Relaxed surfaces of Hf2Ti5 (R-3m)

Miller indices refer to the conventional cell with roughly a = 4.7 Å, c = 41.4 Å. A slab's termination, or an adsorbate's site, needn't be the most stable one. Unless it was free, the lattice is the bulk crystal's, which may come from another functional.

A (0 1 -1 14) slab (20 Hf and 50 Ti atoms, net moment 0.1 μB), relaxed in r2SCAN with the first 14 atoms held:
70
Lattice="4.7213 0 0 0 23.5542 0 0 0 25.3113" pbc="T T F"
Ti 0 7.895 12.338
Ti 2.361 12.91 12.295
Ti 0 17.979 12.324
Ti 2.361 2.971 12.509
Hf 0 4.741 12.63
Hf 2.361 9.802 12.65
Ti 2.361 23.2 12.565
Ti 0 1.46 12.747
Hf 0 14.858 12.662
Hf 2.361 19.92 12.681
Ti 0 21.69 12.802
Ti 2.361 6.682 12.988
Ti 0 11.75 13.017
Ti 2.361 16.766 12.973
Ti 0 4.822 7.549
Ti 2.361 9.412 7.577
Ti 0 14.486 7.579
Ti 2.361 19.586 7.619
Hf 2.361 16.355 7.934
Hf 0 11.289 7.954
Hf 0 21.354 7.964
Ti 0 1.374 8.118
Ti 2.361 6.346 8.095
Ti 2.361 23.252 8.11
Hf 2.361 3.269 8.222
Ti 0 8.198 8.321
Ti 2.361 13.297 8.309
Ti 0 18.324 8.302
Ti 0 6.143 9.943
Ti 2.361 11.161 9.863
Ti 0 16.201 9.86
Ti 2.361 21.29 9.92
Ti 2.361 1.404 10.22
Ti 0 3.149 10.189
Hf 2.361 8.026 10.28
Hf 0 13.06 10.253
Hf 2.361 18.088 10.263
Hf 0 23.133 10.304
Ti 2.361 4.939 10.645
Ti 0 10.007 10.648
Ti 2.361 15.042 10.629
Ti 0 20.029 10.594
Ti 2.361 4.628 14.717
Ti 0 9.617 14.682
Ti 2.361 14.652 14.663
Ti 0 19.727 14.668
Hf 2.361 1.519 15.011
Hf 0 6.569 15.049
Hf 0 16.637 15.03
Hf 2.361 11.6 15.059
Ti 2.361 21.509 15.13
Ti 0 23.247 15.099
Ti 0 3.365 15.392
Ti 0 13.499 15.449
Ti 2.361 18.52 15.371
Ti 2.361 8.457 15.451
Ti 2.361 6.334 17.008
Ti 0 11.362 17.002
Ti 2.361 16.46 16.991
Hf 0 21.382 17.099
Ti 0 1.404 17.201
Ti 0 18.31 17.219
Ti 2.361 23.281 17.202
Hf 2.361 3.302 17.348
Hf 0 8.304 17.377
Hf 2.361 13.371 17.356
Ti 0 5.071 17.691
Ti 2.361 10.172 17.731
Ti 0 15.248 17.735
Ti 2.361 19.83 17.774

A (0001) slab (4 Hf and 10 Ti atoms, net moment 3.8 μB), relaxed in r2SCAN with the first 5 atoms held:
14
Lattice="4.7213 0 0 -2.3606 4.0887 0 0 0 27.6746" pbc="T T F"
Ti 0 2.726 12.661
Ti 0 0 12.846
Hf 2.361 1.363 14.217
Ti 0 2.726 15.656
Ti 0 0 15.751
Ti 0 0 7.39
Ti 2.361 1.363 8.443
Ti 0 2.726 9.618
Ti 0 0 9.891
Hf 2.361 1.363 11.248
Hf 2.361 1.363 17.209
Ti 0 0 18.682
Ti 0 2.726 18.656
Hf 2.361 1.363 20.066

A (10-17) slab (16 Hf and 40 Ti atoms), relaxed in r2SCAN with the first 24 atoms held:
56
Lattice="4.7213 0 0 -2.3606 16.7852 0 0 0 27.2808" pbc="T T F"
Ti 0 6.18 11.054
Hf 2.361 8.459 11.135
Hf 0 15.685 11.113
Ti 0 10.561 11.34
Ti 0 0.954 11.35
Ti 2.361 1.577 12.577
Ti 2.361 11.183 12.566
Hf 0 3.678 12.781
Hf 0 13.238 12.804
Ti 2.361 5.958 12.863
Ti 0 8.299 12.902
Ti 2.361 15.275 13.053
Ti 0 15.971 14.228
Ti 0 6.162 14.379
Ti 2.361 8.504 14.418
Hf 0 1.223 14.477
Hf 0 10.783 14.499
Ti 2.361 3.278 14.714
Ti 2.361 12.885 14.704
Ti 0 3.901 15.941
Ti 0 13.507 15.93
Hf 2.361 6.002 16.145
Ti 0 8.282 16.227
Hf 2.361 15.562 16.168
Ti 0.001 1.631 7.687
Ti 2.361 8.434 7.718
Ti 0 10.999 7.696
Hf 0 6.033 7.906
Hf 2.36 13.381 7.869
Ti 2.361 3.883 8.016
Ti 0 15.432 8.048
Ti 2.361 16.073 9.236
Ti 0 8.61 9.273
Hf 2.361 1.367 9.446
Ti 2.361 6.332 9.377
Hf 2.361 10.895 9.46
Ti 0 3.493 9.629
Ti 0 12.926 9.613
Ti 2.361 13.629 10.844
Ti 2.361 4.011 10.936
Ti 2.361 10.451 16.344
Ti 2.361 0.832 16.437
Ti 0 1.536 17.667
Ti 0 10.97 17.65
Hf 2.36 3.566 17.819
Hf 2.36 13.095 17.834
Ti 2.359 8.13 17.903
Ti 0.001 5.851 18.008
Ti 0 15.174 18.045
Ti 2.36 15.816 19.232
Ti 2.36 10.579 19.262
Hf 2.36 1.081 19.412
Hf -0.001 8.429 19.374
Ti -0.001 3.462 19.584
Ti 2.36 6.028 19.562
Ti 0 12.831 19.594

A (11-20) slab (20 Hf and 50 Ti atoms, net moment 2.1 μB), relaxed in r2SCAN with the first 14 atoms held:
70
Lattice="8.1774 0 0 2.7258 13.8103 0 0 0 24.4425" pbc="T T F"
Ti 2.726 0.048 12.221
Hf 8.177 1.487 12.221
Ti 5.452 2.858 12.221
Ti 2.726 3.043 12.221
Hf 8.177 4.471 12.221
Ti 5.452 5.606 12.221
Ti 2.726 6.3 12.221
Ti 8.177 7.511 12.221
Ti 5.452 8.204 12.221
Hf 2.726 9.34 12.221
Ti 8.177 10.768 12.221
Ti 5.452 10.953 12.221
Hf 2.726 12.323 12.221
Ti 8.177 13.763 12.221
Ti 5.404 5.371 7.218
Ti 2.747 0.105 7.532
Ti 5.457 10.941 7.515
Ti 5.46 2.746 7.558
Ti 2.748 3.118 7.588
Ti 8.196 10.667 7.594
Ti 8.201 13.644 7.575
Hf 8.195 1.508 7.661
Hf 8.161 4.502 7.735
Ti 2.759 6.271 7.747
Ti 8.176 7.57 7.698
Ti 5.432 8.022 7.686
Hf 2.789 9.318 7.717
Hf 2.804 12.313 7.659
Ti 6.82 0.065 9.832
Hf 4.087 1.483 9.831
Ti 1.384 2.882 9.837
Hf 4.148 4.477 9.811
Ti 6.739 6.363 9.785
Hf 6.72 9.344 9.835
Ti 9.54 10.988 9.812
Hf 6.789 12.315 9.809
Ti 4.083 13.776 9.842
Ti 6.831 3.041 9.865
Ti 1.342 5.663 9.907
Ti 4.046 7.533 9.923
Ti 9.476 8.27 9.893
Ti 4.08 10.764 9.868
Ti 1.342 5.663 14.535
Ti 4.046 7.533 14.52
Ti 9.476 8.27 14.55
Ti 6.82 0.065 14.611
Hf 4.087 1.483 14.611
Ti 1.384 2.882 14.606
Ti 6.831 3.041 14.578
Hf 4.148 4.477 14.631
Hf 6.72 9.344 14.607
Ti 4.08 10.764 14.575
Ti 9.54 10.988 14.63
Hf 6.789 12.315 14.634
Ti 4.083 13.776 14.6
Ti 6.739 6.363 14.658
Hf 8.161 4.502 16.707
Ti 2.759 6.271 16.696
Ti 8.176 7.57 16.745
Hf 2.789 9.318 16.725
Hf 8.195 1.508 16.781
Ti 5.432 8.022 16.757
Ti 8.196 10.667 16.848
Hf 2.804 12.313 16.784
Ti 2.747 0.105 16.911
Ti 5.46 2.746 16.884
Ti 2.748 3.118 16.854
Ti 5.457 10.941 16.928
Ti 8.201 13.644 16.867
Ti 5.404 5.371 17.225

A (1 0 -1 10) slab (16 Hf and 40 Ti atoms), relaxed in r2SCAN with the first 22 atoms held:
56
Lattice="4.7213 0 0 0 19.403 0 0 0 26.5064" pbc="T T F"
Ti 0 6.034 11.28
Ti 0 13.82 11.255
Hf 2.361 3.985 11.387
Ti 0 1.92 11.51
Ti 2.361 11.038 12.086
Hf 0 8.973 12.209
Ti 2.361 6.924 12.317
Ti 2.361 18.541 12.341
Ti 0 16.228 12.709
Hf 2.361 13.969 13.023
Ti 0 11.864 13.186
Ti 0 3.966 13.32
Hf 2.361 1.861 13.483
Ti 0 19.005 13.798
Ti 2.361 8.906 14.19
Ti 2.361 16.692 14.165
Hf 0 6.857 14.298
Ti 2.361 4.792 14.42
Ti 0 13.91 14.996
Hf 2.361 11.845 15.119
Ti 0 9.796 15.227
Ti 0 2.01 15.251
Ti 0 17.443 7.503
Hf 2.361 15.358 8.012
Ti 2.361 11.015 8.314
Ti 0 13.301 8.336
Ti 2.361 3.121 8.436
Hf 0 1.088 8.543
Ti 2.361 18.195 8.801
Ti 0 8.152 9.228
Hf 2.361 6.122 9.38
Ti 0 4.04 9.47
Ti 0 15.851 9.532
Ti 2.361 13.143 9.992
Hf 0 11.042 10.084
Ti 2.361 9.031 10.287
Ti 2.361 1.088 10.36
Hf 0 18.521 10.637
Ti 2.361 16.083 11.009
Ti 2.361 19.149 15.498
Hf 0 16.713 15.87
Ti 2.361 14.742 16.146
Ti 2.361 6.797 16.221
Hf 0 4.788 16.422
Ti 2.361 2.685 16.515
Ti 0 11.79 17.037
Ti 0 19.383 16.975
Hf 2.361 9.708 17.126
Ti 0 7.678 17.277
Ti 2.361 17.037 17.705
Hf 0 14.742 17.963
Ti 2.361 12.709 18.07
Ti 0 2.531 18.171
Ti 2.361 4.809 18.194
Hf 2.361 0.472 18.496
Ti 0 17.787 19.002

A (0 1 -1 11) slab (16 Hf and 40 Ti atoms), relaxed in r2SCAN with the first 22 atoms held:
56
Lattice="4.7213 0 0 2.3606 20.3834 0 0 0 25.6675" pbc="T T F"
Hf 2.361 10.673 10.931
Ti 4.721 8.901 11.019
Ti 4.721 12.643 11.058
Ti 2.361 7.429 11.432
Ti 4.721 5.606 11.465
Ti 2.361 0.392 11.84
Ti 2.361 4.134 11.879
Hf 4.721 2.362 11.967
Ti 2.361 15.739 12.407
Hf 4.721 17.716 12.542
Ti 2.361 19.647 12.627
Ti 4.721 10.763 13.04
Hf 2.361 12.694 13.125
Ti 4.721 14.672 13.26
Hf 4.721 7.665 13.701
Ti 2.361 5.893 13.789
Ti 2.361 9.635 13.828
Ti 2.361 2.598 14.235
Ti 4.721 4.421 14.203
Ti 4.721 1.126 14.649
Ti 2.361 17.768 14.61
Hf 4.721 19.738 14.737
Ti 4.713 16.811 7.539
Hf 2.361 18.647 7.703
Ti 2.36 0.402 7.825
Ti 2.361 11.822 8.11
Hf 4.72 13.69 8.23
Ti 2.357 15.704 8.432
Ti 2.362 8.772 8.916
Ti 4.722 10.649 8.956
Ti 4.722 7.08 9.101
Ti 4.721 3.532 9.176
Hf 2.361 5.373 9.35
Ti 4.722 18.808 9.59
Hf 4.721 0.36 9.755
Ti 2.361 2.287 9.932
Ti 2.361 13.708 10.191
Hf 4.72 15.66 10.376
Ti 2.36 17.707 10.499
Ti 4.722 12.703 15.168
Hf 2.362 14.751 15.292
Ti 4.72 16.703 15.477
Ti 2.361 7.74 15.736
Hf 4.722 9.667 15.913
Ti 2.36 11.602 16.077
Hf 2.36 4.654 16.317
Ti 4.721 6.495 16.492
Ti 4.721 2.947 16.567
Ti 2.36 19.761 16.711
Ti 2.36 1.256 16.752
Ti 4.725 14.707 17.236
Hf 2.363 16.721 17.438
Ti 4.721 18.589 17.557
Ti 2.361 9.626 17.843
Hf 4.721 11.764 17.965
Ti 2.369 13.6 18.129
